Relaxed structures from a DFT study of these cases:
- the reaction Mo(NtBu)2(NMe2)2 → Mo(NtBu)(NMe2)2* + NtBu* (Mo(NtBu)2(NMe2)2 = bis(tert-butylimido)bis(dimethylamido)molybdenum) on bare W(110)
- the reaction Mo(NtBu)2(NMe2)2 → C12H29MoN4* + H* (by C-H scission; Mo(NtBu)2(NMe2)2 = bis(tert-butylimido)bis(dimethylamido)molybdenum) on bare W(110)
- the reaction Mo(NtBu)2(NMe2)2 → Mo(NtBu)2(NMe2)* + NMe2* (Mo(NtBu)2(NMe2)2 = bis(tert-butylimido)bis(dimethylamido)molybdenum) on bare W(110)
- bis(tert-butylimido)bis(dimethylamido)molybdenum adsorbed on bare W(110)

They can include metastable forms and reference structures, such as a clean host or a free molecule. Learned potentials proposed many of the starting structures, and made any amorphous part.

A slab (C12H30MoN4W84), relaxed in r2SCAN+rVV10 with the first 42 atoms held:
131
Lattice="12.9382 0 0 -5.9863 11.47 0 0 0 30" pbc="T T F"
W 3.862 0.273 6
W 11.586 0.819 6
W 6.373 1.366 6
W 1.159 1.912 6
W 8.883 2.458 6
W 3.669 3.004 6
W -1.545 3.55 6
W 6.18 4.096 6
W 0.966 4.643 6
W 8.69 5.189 6
W 3.476 5.735 6
W -1.738 6.281 6
W 5.986 6.827 6
W 0.772 7.374 6
W 8.497 7.92 6
W 3.283 8.466 6
W -1.931 9.012 6
W 5.793 9.558 6
W 0.579 10.104 6
W -4.635 10.651 6
W 3.09 11.197 6
W 0 0 8.235
W 7.724 0.546 8.235
W 2.51 1.092 8.235
W 10.235 1.639 8.235
W 5.021 2.185 8.235
W -0.193 2.731 8.235
W 7.531 3.277 8.235
W 2.317 3.823 8.235
W 10.042 4.37 8.235
W 4.828 4.916 8.235
W -0.386 5.462 8.235
W 7.338 6.008 8.235
W 2.124 6.554 8.235
W -3.09 7.1 8.235
W 4.635 7.647 8.235
W -0.579 8.193 8.235
W 7.145 8.739 8.235
W 1.931 9.285 8.235
W -3.283 9.832 8.235
W 4.442 10.378 8.235
W -0.772 10.924 8.235
W 8.675 5.189 10.44
W 3.868 0.272 10.47
W 11.603 0.842 10.499
W 6.368 1.366 10.469
W 1.156 1.905 10.461
W 8.892 2.456 10.504
W 3.664 3.006 10.475
W -1.534 3.563 10.517
W 6.173 4.097 10.472
W 0.953 4.621 10.492
W 3.474 5.735 10.471
W -1.75 6.28 10.469
W 5.978 6.83 10.471
W 0.758 7.349 10.497
W 8.497 7.923 10.472
W 3.279 8.459 10.461
W -1.926 9.016 10.475
W 5.797 9.564 10.473
W 0.583 10.116 10.476
W -4.629 10.645 10.476
W 3.102 11.214 10.482
W 2.525 1.082 12.598
W 5.025 2.177 12.624
W 7.509 3.314 12.615
W 2.316 3.811 12.596
W 4.822 4.915 12.637
W 7.337 6.007 12.608
W -3.097 7.12 12.603
W 4.648 7.631 12.626
W -0.573 8.23 12.644
W 7.153 8.716 12.633
W 1.95 9.288 12.599
W -3.272 9.83 12.63
W 4.465 10.346 12.598
W -0.748 10.942 12.64
W 7.748 0.523 12.716
W 10.016 4.393 12.676
W 2.148 6.568 12.657
W -5.968 11.437 12.65
W 10.182 1.648 12.784
W -0.205 2.682 12.814
W -0.381 5.508 12.91
N 8.875 1.006 14.499
H 0.769 0.12 14.79
N -0.554 2.562 14.822
H 2.059 7.164 14.799
H 8.04 2.95 14.875
Mo -1.591 4.197 14.933
N -0.313 5.685 14.869
H 3.81 10.566 14.85
H -0.016 8.401 14.959
H 2.134 2.09 15.231
H -3.092 6.813 15.157
C 8.282 2.009 15.395
C 3.276 11.368 15.384
H 6.035 11.443 15.427
H 2.256 5.529 15.545
C 0.087 0.338 15.641
H 8.292 6.093 15.616
C 1.834 6.524 15.683
H 2.392 10.899 15.838
H 7.367 1.62 15.858
C 0.095 1.833 15.937
C 9.336 6.237 15.938
C 0.328 6.477 15.931
C -0.246 7.894 15.914
C 1.535 2.312 16.121
H -1.325 7.893 16.059
H 9.917 0.259 16.188
H 8.994 2.28 16.182
N 10.001 4.974 16.178
H 1.567 3.392 16.274
H 2.361 7.021 16.503
H -5.486 11.23 16.473
H 0.217 8.51 16.69
H 9.332 6.856 16.849
H 1.998 1.818 16.978
H 11.228 1.707 17.128
C -0.686 2.072 17.231
C 0.086 5.872 17.317
H 8.442 4.228 17.387
C 9.527 4.4 17.42
H 0.525 4.876 17.388
H -0.713 3.135 17.483
H -0.982 5.804 17.527
H 10.016 3.454 17.642
H -0.219 1.544 18.065
H 0.553 6.498 18.081
H 9.722 5.084 18.259

A slab (C12H30MoN4W84), relaxed in r2SCAN+rVV10 with the first 42 atoms held:
131
Lattice="12.9382 0 0 -5.9863 11.47 0 0 0 30" pbc="T T F"
W 3.862 0.273 6
W 11.586 0.819 6
W 6.373 1.366 6
W 1.159 1.912 6
W 8.883 2.458 6
W 3.669 3.004 6
W -1.545 3.55 6
W 6.18 4.096 6
W 0.966 4.643 6
W 8.69 5.189 6
W 3.476 5.735 6
W -1.738 6.281 6
W 5.986 6.827 6
W 0.772 7.374 6
W 8.497 7.92 6
W 3.283 8.466 6
W -1.931 9.012 6
W 5.793 9.558 6
W 0.579 10.104 6
W -4.635 10.651 6
W 3.09 11.197 6
W 0 0 8.235
W 7.724 0.546 8.235
W 2.51 1.092 8.235
W 10.235 1.639 8.235
W 5.021 2.185 8.235
W -0.193 2.731 8.235
W 7.531 3.277 8.235
W 2.317 3.823 8.235
W 10.042 4.37 8.235
W 4.828 4.916 8.235
W -0.386 5.462 8.235
W 7.338 6.008 8.235
W 2.124 6.554 8.235
W -3.09 7.1 8.235
W 4.635 7.647 8.235
W -0.579 8.193 8.235
W 7.145 8.739 8.235
W 1.931 9.285 8.235
W -3.283 9.832 8.235
W 4.442 10.378 8.235
W -0.772 10.924 8.235
W 3.864 0.268 10.474
W 11.602 0.847 10.494
W 6.368 1.363 10.47
W 1.166 1.912 10.473
W 8.885 2.47 10.474
W 3.669 3.005 10.473
W -1.554 3.535 10.497
W 6.182 4.097 10.471
W 0.958 4.624 10.508
W 8.678 5.2 10.454
W 3.476 5.725 10.461
W -1.737 6.277 10.49
W 5.98 6.833 10.476
W 0.774 7.37 10.497
W 8.497 7.919 10.471
W 3.278 8.46 10.48
W -1.941 9.007 10.462
W 5.79 9.559 10.471
W 0.573 10.095 10.482
W -4.639 10.65 10.473
W 3.096 11.209 10.475
W 7.688 0.532 12.616
W 2.53 1.07 12.61
W 5.023 2.187 12.622
W 7.507 3.297 12.606
W 4.819 4.937 12.623
W -0.436 5.409 12.648
W 7.34 6.007 12.622
W -3.081 7.102 12.633
W 4.646 7.646 12.63
W 7.155 8.734 12.638
W -3.259 9.809 12.627
W 4.441 10.352 12.617
W -0.775 10.924 12.632
W -5.964 11.448 12.605
W 2.352 3.845 12.658
W 10.028 4.352 12.702
W 2.114 6.559 12.693
W -0.58 8.191 12.701
W 1.955 9.322 12.678
W 10.184 1.614 12.773
W -0.132 2.697 12.874
N 1.092 7.916 13.979
H 2.675 3.242 14.844
N -0.058 2.841 14.879
Mo 11.016 3.342 14.93
N 9.98 1.518 14.966
H 1.915 0.927 15.133
H -2.981 6.587 15.081
H 8.167 2.601 15.24
H 11.644 0.261 15.299
H 7.992 0.831 15.254
H 0.204 5.906 15.452
C 1.097 7.884 15.472
C 8.639 1.671 15.561
H 1.798 4.625 15.6
H 2.802 6.528 15.579
H 4.08 10.968 15.561
C 10.645 0.424 15.693
C 2.108 3.592 15.733
H -0.947 7.226 15.675
H 3.228 8.234 15.664
H -0.242 9.585 15.653
H 1.473 10.006 15.698
C 0.051 6.876 15.939
C 0.917 2.673 15.977
N 10.217 4.749 16.035
H 8.535 6.018 15.972
C 9.632 6.066 15.988
C 2.486 7.496 15.979
C 0.737 9.265 16.02
C 1.411 1.23 16.058
H 0.593 0.529 16.227
H 2.828 3.542 16.555
H 8.698 1.658 16.658
H 10.7 0.641 16.771
H 2.128 1.132 16.876
H -2.995 6.667 16.853
H 0.099 6.73 17.023
H 2.487 7.438 17.071
H 0.716 9.239 17.113
C 0.273 3.047 17.314
H -0.125 4.065 17.282
H 10.409 3.122 17.384
C 10.032 4.154 17.354
H -0.532 2.352 17.563
H 8.966 4.109 17.613
H 1.012 2.994 18.116
H -2.377 4.715 18.135

A slab (C12H30MoN4W84), relaxed in r2SCAN+rVV10 with the first 42 atoms held:
131
Lattice="12.9382 0 0 -5.9863 11.47 0 0 0 30" pbc="T T F"
W 3.862 0.273 6
W 11.586 0.819 6
W 6.373 1.365 6
W 1.159 1.912 6
W 8.883 2.458 6
W 3.669 3.004 6
W -1.545 3.55 6
W 6.179 4.096 6
W 0.965 4.643 6
W 8.69 5.189 6
W 3.476 5.735 6
W -1.738 6.281 6
W 5.986 6.827 6
W 0.772 7.374 6
W 8.497 7.92 6
W 3.283 8.466 6
W -1.931 9.012 6
W 5.793 9.558 6
W 0.579 10.104 6
W -4.635 10.651 6
W 3.09 11.197 6
W 0 0 8.235
W 7.724 0.546 8.235
W 2.51 1.092 8.235
W 10.235 1.639 8.235
W 5.021 2.185 8.235
W -0.193 2.731 8.235
W 7.531 3.277 8.235
W 2.317 3.823 8.235
W 10.042 4.37 8.235
W 4.828 4.916 8.235
W -0.386 5.462 8.235
W 7.338 6.008 8.235
W 2.124 6.554 8.235
W -3.09 7.101 8.235
W 4.635 7.647 8.235
W -0.579 8.193 8.235
W 7.145 8.739 8.235
W 1.931 9.285 8.235
W -3.283 9.832 8.235
W 4.441 10.378 8.235
W -0.772 10.924 8.235
W 0.984 4.632 10.447
W 8.479 7.931 10.447
W 3.871 0.265 10.48
W 11.578 0.828 10.48
W 6.377 1.363 10.481
W 1.162 1.902 10.465
W 8.904 2.492 10.51
W 3.683 2.996 10.468
W -1.525 3.57 10.488
W 6.191 4.092 10.48
W 8.698 5.216 10.488
W 3.486 5.737 10.465
W -1.738 6.281 10.486
W 5.976 6.826 10.465
W 0.765 7.347 10.488
W 3.271 8.47 10.48
W -1.951 8.993 10.487
W 5.78 9.567 10.468
W 0.559 10.07 10.51
W -4.638 10.66 10.465
W 3.086 11.2 10.481
W 2.369 3.792 12.545
W 7.094 8.771 12.546
W 12.924 0.007 12.629
W 7.724 0.547 12.635
W 2.525 1.086 12.628
W 5.04 2.173 12.645
W -0.189 2.689 12.614
W 4.84 4.906 12.628
W 7.298 5.992 12.614
W 2.163 6.571 12.615
W 4.622 7.657 12.628
W -3.286 9.874 12.614
W 4.422 10.39 12.644
W 10.228 1.636 12.66
W 7.532 3.27 12.66
W -0.316 5.419 12.71
W -3.16 7.144 12.71
W 1.931 9.293 12.661
W -0.766 10.928 12.66
W 10.061 4.401 12.982
W -0.599 8.163 12.98
Mo -1.737 6.283 14.789
H -0.674 3.203 14.918
N 10.12 4.499 14.934
N 0.126 5.155 14.853
H 7.978 5.796 14.911
H 1.488 6.768 14.901
N -3.601 7.41 14.853
N -0.658 8.065 14.933
H -2.803 9.364 14.909
H 1.109 3.3 15.11
H 2.226 5.141 15.097
H 7.238 7.422 15.107
H -4.586 9.263 15.109
H 9.93 1.777 15.245
H 7.795 3.071 15.245
H 1.664 9.5 15.249
C 1.356 5.77 15.341
C 8.11 6.795 15.348
C -3.625 8.782 15.348
H -0.475 10.786 15.254
C 0.15 3.784 15.352
C 9.665 3.747 16.128
C -0.203 8.813 16.129
C 10.219 2.313 16.16
C 8.137 3.574 16.161
C 1.325 8.989 16.161
C -0.76 10.246 16.168
H 11.297 2.259 16.271
H 7.59 4.504 16.275
H 1.875 8.059 16.266
H -1.838 10.297 16.284
H 0.037 3.74 16.445
H 1.351 5.899 16.433
H 8.122 6.67 16.441
H -3.506 8.83 16.441
H 9.77 1.772 16.996
H 7.866 2.923 16.995
H 1.596 9.634 17
H -0.309 10.785 17.004
C 10.126 4.508 17.376
H -1.722 4.594 17.396
H 9.699 5.515 17.395
H -0.231 7.04 17.39
H -1.752 7.955 17.393
C -0.662 8.046 17.375
H 9.815 3.997 18.29
H -0.354 8.555 18.291
